Relaxed structures: TaTe2H

In TaTe2H, one Te atom in 32 (site 2 of 2) was replaced by Br or Bi. All runs used one cell of 64 atoms, in which the atoms and the lattice relaxed.

TaTe2H (R3m), relaxed in r2SCAN+D3(BJ) (our DFT code):
{"group": "R3m", "cell": {"a": 3.589, "c": 21.966}, "sites": [["H", "3a", 0, 0, 0.3331], ["Ta", "3a", 0, 0, 0], ["Te", "3a", 0, 0, 0.5792], ["Te", "3a", 0, 0, 0.754]]}

TaTe2H (R3m), relaxed in rVV10 (our DFT code):
{"group": "R3m", "cell": {"a": 3.647, "c": 22.116}, "sites": [["H", "3a", 0, 0, 0.6669], ["Ta", "3a", 0, 0, 0.9999], ["Te", "3a", 0, 0, 0.245], ["Te", "3a", 0, 0, 0.4218]]}

TaTe2H (R3m), relaxed in optPBE-vdW (VASP):
{"group": "R3m", "cell": {"a": 3.636, "c": 22.627}, "sites": [["H", "3a", 0, 0, 0.6668], ["Ta", "3a", 0, 0, 0], ["Te", "3a", 0, 0, 0.2473], ["Te", "3a", 0, 0, 0.4195]]}

TaTe2H (R3m), relaxed in r2SCAN+D3(BJ)-ATM (our DFT code):
{"group": "R3m", "cell": {"a": 3.596, "c": 22.234}, "sites": [["H", "3a", 0, 0, 0.6668], ["Ta", "3a", 0, 0, 0], ["Te", "3a", 0, 0, 0.247], ["Te", "3a", 0, 0, 0.4198]]}

TaTe2H (R3m), relaxed in HSE06+D3(BJ) (VASP):
{"group": "R3m", "cell": {"a": 3.521, "c": 20.677}, "sites": [["H", "3a", 0, 0, 0.6674], ["Ta", "3a", 0, 0, 0.9996], ["Te", "3a", 0, 0, 0.2408], ["Te", "3a", 0, 0, 0.4258]]}

Br substituting for Te (site 2 of 2) in TaTe2H (R3m), 1 in 32, relaxed in r2SCAN+D3(BJ) (our DFT code):
{"group": "R3m", "cell": {"a": 14.33, "c": 21.996}, "sites": [["Br", "3a", 0, 0, 0.2496], ["H", "3a", 0, 0, 0.6666], ["H", "9b", 0.0815, 0.163, 0.3341], ["H", "9b", 0.1673, 0.0836, 0.9998], ["H", "9b", 0.1673, 0.3345, 0.0001], ["H", "18c", 0.0005, 0.2505, "2/3"], ["Ta", "3a", 0, 0, 0.9995], ["Ta", "9b", 0.0003, 0.5001, 0.9998], ["Ta", "9b", 0.0832, 0.1665, 0.6664], ["Ta", "9b", 0.1641, 0.082, 0.3342], ["Ta", "18c", 0.0842, 0.4174, 0.6663], ["Te", "3a", 0, 0, 0.4234], ["Te", "9b", 0.0001, 0.5, 0.2454], ["Te", "9b", 0.0832, 0.1663, 0.0875], ["Te", "9b", 0.0833, 0.1667, 0.9122], ["Te", "9b", 0.1667, 0.3334, 0.7542], ["Te", "9b", 0.1668, 0.0834, 0.754], ["Te", "9b", 0.167, 0.0835, 0.5791], ["Te", "18c", 0.0839, 0.4166, 0.0872], ["Te", "18c", 0.0844, 0.4175, 0.9128]]}

Br substituting for Te (site 2 of 2) in TaTe2H (R3m), 1 in 32, relaxed in rVV10 (our DFT code):
{"group": "R3m", "cell": {"a": 14.556, "c": 22.141}, "sites": [["Br", "3a", 0, 0, 0.2506], ["H", "3a", 0, 0, 0.6665], ["H", "9b", 0.0824, 0.1649, 0.3342], ["H", "9b", 0.167, 0.3341, 0.0001], ["H", "9b", 0.1673, 0.0836, 0.9998], ["H", "18c", 0.0002, 0.2508, 0.6666], ["Ta", "3a", 0, 0, 0.9995], ["Ta", "9b", 0.0012, 0.5006, 0.9997], ["Ta", "9b", 0.0834, 0.1668, 0.6664], ["Ta", "9b", 0.1675, 0.0838, 0.3343], ["Ta", "18c", 0.0836, 0.4167, 0.6663], ["Te", "3a", 0, 0, 0.4229], ["Te", "9b", 0.0001, 0.5001, 0.2444], ["Te", "9b", 0.0832, 0.1663, 0.0885], ["Te", "9b", 0.0834, 0.1667, 0.9112], ["Te", "9b", 0.1667, 0.3334, 0.7552], ["Te", "9b", 0.167, 0.0835, 0.7548], ["Te", "9b", 0.1672, 0.0836, 0.5782], ["Te", "18c", 0.0835, 0.4163, 0.0886], ["Te", "18c", 0.0845, 0.4175, 0.9115]]}

Br substituting for Te (site 2 of 2) in TaTe2H (R3m), 1 in 32, relaxed in optPBE-vdW (VASP):
{"group": "R3m", "cell": {"a": 14.514, "c": 22.637}, "sites": [["Br", "3a", 0, 0, 0.253], ["H", "3a", 0, 0, 0.6664], ["H", "9b", 0.0825, 0.165, 0.3341], ["H", "9b", 0.1671, 0.3341, 0.0001], ["H", "9b", 0.1674, 0.0837, 0.9997], ["H", "18c", 0.0002, 0.2508, 0.6666], ["Ta", "3a", 0, 0, 0.9996], ["Ta", "9b", 0.0012, 0.5006, 0.9998], ["Ta", "9b", 0.0834, 0.1668, 0.6664], ["Ta", "9b", 0.1677, 0.0838, 0.3343], ["Ta", "18c", 0.0835, 0.4166, 0.6663], ["Te", "3a", 0, 0, 0.4205], ["Te", "9b", 0.0001, 0.5001, 0.2466], ["Te", "9b", 0.0832, 0.1665, 0.0861], ["Te", "9b", 0.0834, 0.1667, 0.9135], ["Te", "9b", 0.1667, 0.3333, 0.7529], ["Te", "9b", 0.167, 0.0835, 0.7526], ["Te", "9b", 0.1672, 0.0836, 0.5804], ["Te", "18c", 0.0836, 0.4163, 0.0864], ["Te", "18c", 0.0843, 0.4174, 0.9137]]}

Br substituting for Te (site 2 of 2) in TaTe2H (R3m), 1 in 32, relaxed in r2SCAN+D3(BJ)-ATM (our DFT code):
{"group": "R3m", "cell": {"a": 14.355, "c": 22.225}, "sites": [["Br", "3a", 0, 0, 0.2506], ["H", "3a", 0, 0, 0.6666], ["H", "9b", 0.0816, 0.1631, 0.3341], ["H", "9b", 0.1672, 0.3344, 0], ["H", "9b", 0.1673, 0.0836, 0.9998], ["H", "18c", 0.0005, 0.2505, 0.6666], ["Ta", "3a", 0, 0, 0.9996], ["Ta", "9b", 0.0003, 0.5002, 0.9999], ["Ta", "9b", 0.0833, 0.1665, 0.6664], ["Ta", "9b", 0.164, 0.082, 0.3342], ["Ta", "18c", 0.0843, 0.4174, 0.6663], ["Te", "3a", 0, 0, 0.4225], ["Te", "9b", 0.0001, 0.5, 0.2463], ["Te", "9b", 0.0832, 0.1664, 0.0866], ["Te", "9b", 0.0833, 0.1666, 0.9131], ["Te", "9b", 0.1667, 0.3334, 0.7533], ["Te", "9b", 0.1668, 0.0834, 0.7531], ["Te", "9b", 0.167, 0.0835, 0.58], ["Te", "18c", 0.0839, 0.4165, 0.0863], ["Te", "18c", 0.0844, 0.4175, 0.9137]]}

Br substituting for Te (site 2 of 2) in TaTe2H (R3m), 1 in 32, relaxed in HSE06+D3(BJ) (VASP):
{"group": "R3m", "cell": {"a": 14.054, "c": 20.714}, "sites": [["Br", "3a", 0, 0, 0.2452], ["H", "3a", 0, 0, 0.6672], ["H", "9b", 0.0821, 0.1642, 0.3348], ["H", "9b", 0.1671, 0.3341, 0.0003], ["H", "9b", 0.1671, 0.0835, 0.0002], ["H", "18c", 0.0003, 0.2505, 0.6672], ["Ta", "3a", 0, 0, 0.9991], ["Ta", "9b", 0.0004, 0.5002, 0.9996], ["Ta", "9b", 0.0833, 0.1665, 0.6661], ["Ta", "9b", 0.1636, 0.0818, 0.3338], ["Ta", "18c", 0.0842, 0.4175, 0.666], ["Te", "3a", 0, 0, 0.4285], ["Te", "9b", 0.0001, 0.5, 0.2404], ["Te", "9b", 0.083, 0.166, 0.0924], ["Te", "9b", 0.0833, 0.1667, 0.907], ["Te", "9b", 0.1667, 0.3335, 0.7591], ["Te", "9b", 0.1668, 0.0834, 0.7589], ["Te", "9b", 0.167, 0.0835, 0.574], ["Te", "18c", 0.084, 0.4165, 0.0921], ["Te", "18c", 0.0843, 0.4174, 0.9076]]}

Bi substituting for Te (site 2 of 2) in TaTe2H (R3m), 1 in 32, spin-polarized, relaxed in r2SCAN+D3(BJ) (our DFT code) (doubtful):
{"group": "R3m", "cell": {"a": 14.338, "c": 22.079}, "sites": [["Bi", "3a", 0, 0, 0.236], ["H", "3a", 0, 0, 0.6669], ["H", "9b", 0.0808, 0.1617, 0.3326], ["H", "9b", 0.1667, 0.3334, 0.0008], ["H", "9b", 0.1668, 0.0834, 0.0001], ["H", "18c", 0.0831, 0.4161, 0.3335], ["Ta", "3a", 0, 0, 0.9997], ["Ta", "9b", 0.0003, 0.5002, 0.0004], ["Ta", "9b", 0.0834, 0.1667, 0.6667], ["Ta", "9b", 0.1655, 0.0827, 0.3348], ["Ta", "18c", 0.0001, 0.2501, 0.9999], ["Te", "3a", 0, 0, 0.4223], ["Te", "9b", 0.0001, 0.5, 0.2461], ["Te", "9b", 0.0834, 0.1669, 0.9128], ["Te", "9b", 0.0835, 0.1669, 0.087], ["Te", "9b", 0.1664, 0.0832, 0.7539], ["Te", "9b", 0.1668, 0.3335, 0.7538], ["Te", "9b", 0.1671, 0.0835, 0.5798], ["Te", "18c", 0.0002, 0.2504, 0.4211], ["Te", "18c", 0.0003, 0.2483, 0.2466]]}

Bi substituting for Te (site 2 of 2) in TaTe2H (R3m), 1 in 32, spin-polarized, relaxed in rVV10 (our DFT code):
{"group": "R3m", "cell": {"a": 14.562, "c": 22.209}, "sites": [["Bi", "3a", 0, 0, 0.2349], ["H", "3a", 0, 0, 0.6669], ["H", "9b", 0, 0.5, 0.6675], ["H", "9b", 0.0809, 0.1618, 0.3325], ["H", "9b", 0.1668, 0.0834, 0.0002], ["H", "18c", 0.0832, 0.4162, 0.3335], ["Ta", "3a", 0, 0, 0.9998], ["Ta", "9b", 0.0003, 0.5002, 0.0003], ["Ta", "9b", 0.0834, 0.1667, 0.6667], ["Ta", "9b", 0.1655, 0.0827, 0.3346], ["Ta", "18c", 0.0833, 0.4166, 0.6666], ["Te", "3a", 0, 0, 0.4233], ["Te", "9b", 0.0001, 0.5, 0.245], ["Te", "9b", 0.0834, 0.1668, 0.9118], ["Te", "9b", 0.0835, 0.1671, 0.0882], ["Te", "9b", 0.1663, 0.0832, 0.755], ["Te", "9b", 0.1667, 0.3334, 0.7549], ["Te", "9b", 0.1671, 0.0836, 0.5788], ["Te", "18c", 0.0001, 0.2504, 0.4221], ["Te", "18c", 0.0002, 0.2485, 0.2455]]}

Bi substituting for Te (site 2 of 2) in TaTe2H (R3m), 1 in 32, spin-polarized, relaxed in optPBE-vdW (VASP):
{"group": "R3m", "cell": {"a": 14.521, "c": 22.718}, "sites": [["Bi", "3a", 0, 0, 0.2374], ["H", "3a", 0, 0, 0.6668], ["H", "9b", 0.0808, 0.1616, 0.3325], ["H", "9b", 0.1667, 0.3334, 0.0007], ["H", "9b", 0.1667, 0.0834, 0.0001], ["H", "18c", 0.0831, 0.4161, 0.3335], ["Ta", "3a", 0, 0, 0.9999], ["Ta", "9b", 0.0003, 0.5001, 0.0003], ["Ta", "9b", 0.0833, 0.1667, 0.6667], ["Ta", "9b", 0.1655, 0.0827, 0.3346], ["Ta", "18c", 0.0001, 0.2501, 0], ["Te", "3a", 0, 0, 0.4209], ["Te", "9b", 0, 0.5, 0.2474], ["Te", "9b", 0.0834, 0.1668, 0.9142], ["Te", "9b", 0.0835, 0.1669, 0.0859], ["Te", "9b", 0.1664, 0.0832, 0.7527], ["Te", "9b", 0.1667, 0.3335, 0.7526], ["Te", "9b", 0.167, 0.0835, 0.5811], ["Te", "18c", 0.0001, 0.2503, 0.4198], ["Te", "18c", 0.0003, 0.2485, 0.2477]]}

Bi substituting for Te (site 2 of 2) in TaTe2H (R3m), 1 in 32, spin-polarized, relaxed in r2SCAN+D3(BJ)-ATM (our DFT code):
{"group": "R3m", "cell": {"a": 14.359, "c": 22.319}, "sites": [["Bi", "3a", 0, 0, 0.237], ["H", "3a", 0, 0, 0.6668], ["H", "9b", 0.0809, 0.1617, 0.3326], ["H", "9b", 0.1667, 0.3334, 0.0008], ["H", "9b", 0.1667, 0.0833, 0.0001], ["H", "18c", 0.0831, 0.4161, 0.3335], ["Ta", "3a", 0, 0, 0.9998], ["Ta", "9b", 0.0003, 0.5002, 0.0003], ["Ta", "9b", 0.0833, 0.1667, 0.6667], ["Ta", "9b", 0.1655, 0.0827, 0.3347], ["Ta", "18c", 0.0002, 0.2502, 0], ["Te", "3a", 0, 0, 0.4213], ["Te", "9b", 0.0001, 0.5, 0.2471], ["Te", "9b", 0.0834, 0.1669, 0.9138], ["Te", "9b", 0.0835, 0.1669, 0.0862], ["Te", "9b", 0.1664, 0.0832, 0.753], ["Te", "9b", 0.1668, 0.3335, 0.7528], ["Te", "9b", 0.1671, 0.0835, 0.5808], ["Te", "18c", 0.0001, 0.2504, 0.4201], ["Te", "18c", 0.0003, 0.2483, 0.2475]]}
